Relaxed structures from a DFT study of these cases:
- C in place of one Ir atom 0.6 Å below the Si-terminated IrSi(011) surface; axes b < a < c
- C in place of one Ir atom 0.8 Å below the Si-terminated IrSi(011) surface; axes b < a < c
- C in place of one Ir atom 3.5 Å below the Si-terminated IrSi(011) surface; axes b < a < c

They can include metastable forms, forms that only their symmetry keeps from distorting, and reference structures, such as a clean host or a free molecule. Many lattices were held, and may come from another functional. Learned potentials proposed many of the starting structures, and made any amorphous part.

A slab (1 C, 31 Ir and 32 Si atoms), relaxed in rev-vdW-DF2 with the first 20 atoms held:
64
Lattice="9.0045 0 0 -2.1388 8.7468 0 0 0 24.1" pbc="T T F"
Si 1.628 0.965 5.5
Si 7.384 2.563 5.5
Si 5.061 5.339 5.5
Si 1.812 6.936 5.5
Ir 3.87 0.513 6.288
Ir 8.356 0.492 6.288
Ir 2.784 4.865 6.288
Ir 7.303 4.887 6.288
Ir 0.675 2.987 6.55
Ir 5.194 3.008 6.55
Ir -0.377 7.381 6.55
Ir 4.108 7.36 6.55
Si 6.166 0.937 7.338
Si 2.918 2.535 7.338
Si 0.594 5.311 7.338
Si 6.351 6.908 7.338
Si 2.835 0.018 8.418
Si 8.591 1.615 8.418
Si 6.268 4.391 8.418
Si 3.02 5.989 8.418
Ir -0.482 3.941 9.226
Ir 4.003 3.909 9.234
Ir 2.958 8.299 9.222
Ir -1.564 8.297 9.254
Ir 6.418 2.059 9.434
Ir 1.884 2.035 9.483
Ir 0.844 6.435 9.463
Ir 5.334 6.417 9.463
Si 4.144 1.557 10.197
Si -1.421 5.965 10.234
Si 1.796 4.353 10.283
Si 5.239 8.744 10.262
Si 7.498 3.435 11.326
Si 4.192 5.108 11.312
Si 1.877 7.819 11.342
Si 0.771 0.669 11.374
Ir 5.163 3 11.974
Ir 4.115 7.398 12.106
Ir 0.676 2.985 12.242
Ir -0.384 7.326 12.169
Ir 3.067 1.099 12.298
Ir 6.46 5.507 12.324
Ir 7.586 1.114 12.389
Ir 2.06 5.462 12.415
Si 3.028 3.406 13.125
Si 5.325 0.684 13.184
Si -0.281 5.028 13.204
Si 6.384 7.771 13.213
Si 5.815 3.875 14.07
Si 3.187 6.785 14.29
Si -0.041 8.528 14.306
Si -0.275 2.374 14.41
Ir 2.157 2.168 14.915
Ir 0.899 6.295 14.963
Ir 6.509 1.839 15.15
Ir 4.349 0.099 15.228
Ir 8.872 0.091 15.266
Ir 7.787 4.472 15.343
Ir 5.376 6.26 15.316
C 4.794 4.452 15.609
Si 1.153 4.109 15.717
Si 4.298 2.681 15.769
Si -1.245 6.837 15.866
Si 4.423 8.327 15.955

A slab (1 C, 31 Ir and 32 Si atoms), relaxed in rev-vdW-DF2 with the first 20 atoms held:
64
Lattice="9.0045 0 0 -2.1388 8.7468 0 0 0 24.1" pbc="T T F"
Si 1.628 0.965 5.5
Si 7.384 2.563 5.5
Si 5.061 5.339 5.5
Si 1.812 6.936 5.5
Ir 3.87 0.513 6.288
Ir 8.356 0.492 6.288
Ir 2.784 4.865 6.288
Ir 7.303 4.887 6.288
Ir 0.675 2.987 6.55
Ir 5.194 3.008 6.55
Ir -0.377 7.381 6.55
Ir 4.108 7.36 6.55
Si 6.166 0.937 7.338
Si 2.918 2.535 7.338
Si 0.594 5.311 7.338
Si 6.351 6.908 7.338
Si 2.835 0.018 8.418
Si 8.591 1.615 8.418
Si 6.268 4.391 8.418
Si 3.02 5.989 8.418
Ir -0.471 3.934 9.221
Ir 4 3.914 9.235
Ir 2.956 8.306 9.224
Ir -1.574 8.295 9.27
Ir 6.415 2.066 9.421
Ir 1.882 2.033 9.483
Ir 0.871 6.43 9.46
Ir 5.317 6.421 9.489
Si 4.15 1.565 10.198
Si -1.392 5.968 10.184
Si 7.346 0.003 10.307
Si 1.794 4.337 10.26
Si 7.482 3.453 11.325
Si 4.177 5.133 11.314
Si 0.754 0.748 11.366
Si 1.937 7.87 11.379
Ir 5.158 3.028 11.944
Ir -0.401 7.397 12.062
Ir 0.664 3.038 12.22
Ir 6.485 5.527 12.227
Ir 3.071 1.155 12.283
Ir 1.977 5.547 12.33
Ir 4.133 7.379 12.306
Ir 7.559 1.144 12.429
Si 6.45 7.811 13.116
Si 5.258 0.689 13.245
Si 3.092 3.558 13.239
Si -0.294 5.118 13.203
Si 5.772 3.982 14.052
Si -0.024 8.473 14.251
Si -0.357 2.437 14.383
Si 3.129 6.112 14.42
Ir 2.028 2.128 14.812
C 4.159 4.565 14.898
Ir 5.485 6.371 14.891
Ir 0.896 6.318 15.109
Ir 8.834 0.141 15.191
Ir 6.398 1.97 15.15
Ir 4.263 0.191 15.31
Ir 7.759 4.52 15.307
Si 4.15 2.771 15.661
Si 4.349 8.324 15.667
Si 1.079 4.059 15.752
Si -1.313 6.883 15.874

A slab (1 C, 31 Ir and 32 Si atoms), relaxed in rev-vdW-DF2 with the first 20 atoms held:
64
Lattice="9.0045 0 0 -2.1388 8.7468 0 0 0 24.1" pbc="T T F"
Si 1.628 0.965 5.5
Si 7.384 2.563 5.5
Si 5.061 5.339 5.5
Si 1.812 6.936 5.5
Ir 3.87 0.513 6.288
Ir 8.356 0.492 6.288
Ir 2.784 4.865 6.288
Ir 7.303 4.887 6.288
Ir 0.675 2.987 6.55
Ir 5.194 3.008 6.55
Ir -0.377 7.381 6.55
Ir 4.108 7.36 6.55
Si 6.166 0.937 7.338
Si 2.918 2.535 7.338
Si 0.594 5.311 7.338
Si 6.351 6.908 7.338
Si 2.835 0.018 8.418
Si 8.591 1.615 8.418
Si 6.268 4.391 8.418
Si 3.02 5.989 8.418
Ir -0.478 3.93 9.242
Ir -1.562 8.272 9.243
Ir 2.956 8.308 9.231
Ir 3.997 3.918 9.26
Ir 0.84 6.434 9.441
Ir 1.894 2.036 9.462
Ir 6.42 2.063 9.475
Ir 5.318 6.397 9.462
Si 4.153 1.59 10.219
Si -1.434 5.948 10.208
Si 5.23 8.704 10.238
Si 1.805 4.376 10.262
Si 0.738 0.723 11.32
Si 1.87 7.816 11.334
Si 7.424 3.475 11.351
Si 4.197 5.046 11.379
Ir -0.409 7.365 12.037
Ir 0.661 3.048 12.07
Ir 4.085 7.389 12.127
Ir 5.178 2.98 12.181
Ir 3.026 1.143 12.287
Ir 7.576 1.127 12.3
Ir 6.455 5.522 12.301
Ir 2.011 5.509 12.429
Si -0.277 5.09 13.141
Si 5.253 0.623 13.198
Si 2.958 3.406 13.201
Si 6.368 7.805 13.186
Si -0.089 8.481 14.108
Si -0.192 2.41 14.276
Si 5.667 4.111 14.304
Si 3.243 6.739 14.337
Ir 6.488 1.877 14.895
Ir 2.14 1.98 15.091
Ir 5.573 6.382 15.095
Ir 8.923 0.164 15.242
Ir 3.375 4.519 15.25
Ir -1.087 4.559 15.265
Ir 2.212 8.704 15.433
Si 1.116 4.041 15.744
C 0.596 7.686 15.726
Si 4.389 2.423 15.829
Si -1.026 6.84 15.882
Si 4.53 8.382 15.883

A slab (1 C, 31 Ir and 32 Si atoms), relaxed in rev-vdW-DF2 with the first 20 atoms held:
64
Lattice="9.0045 0 0 -2.1388 8.7468 0 0 0 24.1" pbc="T T F"
Si 1.628 0.965 5.5
Si 7.384 2.563 5.5
Si 5.061 5.339 5.5
Si 1.812 6.936 5.5
Ir 3.87 0.513 6.288
Ir 8.356 0.492 6.288
Ir 2.784 4.865 6.288
Ir 7.303 4.887 6.288
Ir 0.675 2.987 6.55
Ir 5.194 3.008 6.55
Ir -0.377 7.381 6.55
Ir 4.108 7.36 6.55
Si 6.166 0.937 7.338
Si 2.918 2.535 7.338
Si 0.594 5.311 7.338
Si 6.351 6.908 7.338
Si 2.835 0.018 8.418
Si 8.591 1.615 8.418
Si 6.268 4.391 8.418
Si 3.02 5.989 8.418
Ir -0.476 3.934 9.246
Ir -1.579 8.279 9.236
Ir 2.975 8.298 9.249
Ir 3.999 3.903 9.263
Ir 1.876 2.019 9.477
Ir 6.43 2.066 9.462
Ir 0.852 6.433 9.483
Ir 5.31 6.403 9.47
Si 4.17 1.6 10.168
Si 1.779 4.338 10.23
Si -1.426 5.981 10.195
Si 5.227 8.729 10.245
Si 0.677 0.749 11.333
Si 7.39 3.521 11.335
Si 4.112 5.155 11.325
Si 1.801 7.899 11.327
Ir 2.954 1.194 12.133
Ir 0.627 3.07 12.139
Ir 5.097 3.062 12.053
Ir -0.474 7.432 12.102
Ir 4.04 7.465 12.126
Ir 6.378 5.571 12.229
Ir 7.51 1.224 12.31
Ir 1.894 5.62 12.322
Si 2.9 3.483 13.027
Si -0.362 5.147 13.018
Si 5.181 0.772 13.074
Si 6.351 7.869 13.054
Si 5.259 4.292 14.201
Si 2.773 6.95 14.273
Si -0.405 2.757 14.433
Si -0.21 8.217 14.435
Ir 1.871 1.992 14.635
Ir 6.226 2.207 14.818
Ir 5.173 6.614 14.784
Ir 8.586 0.416 15.014
Ir 2.94 4.684 15.037
Ir 7.597 4.802 15.04
Ir 4.11 0.282 15.121
Si 3.955 2.644 15.708
C -0.343 6.639 15.727
Si 4.206 8.634 15.663
Si 0.797 5.206 15.83
Si 7.014 7.215 16.155

A slab (1 C, 31 Ir and 32 Si atoms), relaxed in rev-vdW-DF2 with the first 20 atoms held:
64
Lattice="9.0045 0 0 -2.1388 8.7468 0 0 0 24.1" pbc="T T F"
Si 1.628 0.965 5.5
Si 7.384 2.563 5.5
Si 5.061 5.339 5.5
Si 1.812 6.936 5.5
Ir 3.87 0.513 6.288
Ir 8.356 0.492 6.288
Ir 2.784 4.865 6.288
Ir 7.303 4.887 6.288
Ir 0.675 2.987 6.55
Ir 5.194 3.008 6.55
Ir -0.377 7.381 6.55
Ir 4.108 7.36 6.55
Si 6.166 0.937 7.338
Si 2.918 2.535 7.338
Si 0.594 5.311 7.338
Si 6.351 6.908 7.338
Si 2.835 0.018 8.418
Si 8.591 1.615 8.418
Si 6.268 4.391 8.418
Si 3.02 5.989 8.418
Ir 4.001 3.895 9.241
Ir -1.57 8.26 9.209
Ir -0.471 3.911 9.254
Ir 2.924 8.31 9.29
Ir 1.859 2.033 9.399
Ir 5.308 6.398 9.443
Ir 6.386 2.068 9.455
Ir 0.866 6.4 9.48
Si 4.09 1.608 10.236
Si 1.846 4.339 10.247
Si -1.428 5.955 10.202
Si 5.257 8.745 10.216
Si 0.812 0.684 11.302
Si 7.389 3.464 11.311
Si 4.199 5.073 11.357
Si 1.811 8.01 11.432
Ir 0.705 2.999 11.945
Ir -0.377 7.42 12.037
Ir 4.099 7.43 11.997
C 3.96 1.291 12.124
Ir 5.21 3.092 12.181
Ir 7.61 1.143 12.338
Ir 6.537 5.518 12.294
Ir 1.979 5.603 12.288
Si 2.702 2.376 13.005
Si 5.409 0.63 13.22
Si -0.212 5.029 13.175
Si 6.421 7.772 13.165
Si 3.387 6.616 14.192
Si -0.088 2.169 14.265
Si 5.88 3.899 14.308
Si 0.123 8.154 14.26
Ir 3.457 4.166 14.46
Ir 5.633 6.165 15.039
Ir 6.666 1.737 15.136
Ir 1.152 6.082 15.096
Ir 2.174 1.653 15.172
Ir 2.362 8.619 15.237
Ir -0.963 4.254 15.288
Ir -2.101 8.643 15.305
Si 4.424 2.284 15.653
Si 1.347 3.801 15.685
Si -1.077 6.589 15.835
Si 4.61 8.166 15.848

A slab (1 C, 31 Ir and 32 Si atoms), relaxed in rev-vdW-DF2 with the first 20 atoms held:
64
Lattice="9.0045 0 0 -2.1388 8.7468 0 0 0 24.1" pbc="T T F"
Si 1.628 0.965 5.5
Si 7.384 2.563 5.5
Si 5.061 5.339 5.5
Si 1.812 6.936 5.5
Ir 3.87 0.513 6.288
Ir 8.356 0.492 6.288
Ir 2.784 4.865 6.288
Ir 7.303 4.887 6.288
Ir 0.675 2.987 6.55
Ir 5.194 3.008 6.55
Ir -0.377 7.381 6.55
Ir 4.108 7.36 6.55
Si 6.166 0.937 7.338
Si 2.918 2.535 7.338
Si 0.594 5.311 7.338
Si 6.351 6.908 7.338
Si 2.835 0.018 8.418
Si 8.591 1.615 8.418
Si 6.268 4.391 8.418
Si 3.02 5.989 8.418
Ir 2.943 8.304 9.083
Ir -0.498 3.928 9.224
Ir -1.564 8.292 9.219
Ir 3.986 3.954 9.255
Ir 0.821 6.437 9.418
Ir 6.392 2.024 9.529
Ir 1.909 2.059 9.473
Ir 5.328 6.407 9.458
Si 1.822 4.389 10.349
Si -1.417 5.985 10.285
Si 5.216 8.669 10.288
Si 4.024 1.449 10.547
Si 2.28 7.409 11.177
Si 0.839 0.704 11.306
Si 7.587 3.42 11.359
Si 4.401 4.945 11.393
C 3.645 0.172 11.951
Ir 0.852 2.941 12.208
Ir -0.157 7.58 12.181
Ir 7.648 1.08 12.334
Ir 5.336 2.902 12.258
Ir 4.388 7.201 12.303
Ir 6.78 5.48 12.433
Ir 2.212 5.387 12.554
Si 5.183 0.551 13.066
Si 3.131 3.195 13.207
Si 6.621 7.834 13.19
Si -0.078 5.035 13.273
Si -0.191 2.399 14.339
Si 5.644 4.099 14.361
Si 3.238 6.765 14.418
Si 0.078 8.426 14.379
Ir 6.524 1.903 14.912
Ir 2.138 1.974 15.049
Ir 5.577 6.404 14.997
Ir 0.983 6.274 15.139
Ir 3.4 4.486 15.245
Ir 4.418 0.07 15.279
Ir -0.025 0.151 15.288
Ir 7.865 4.441 15.318
Si 4.39 2.416 15.837
Si 4.559 8.411 15.814
Si 1.118 3.976 15.879
Si -1.206 6.799 15.897
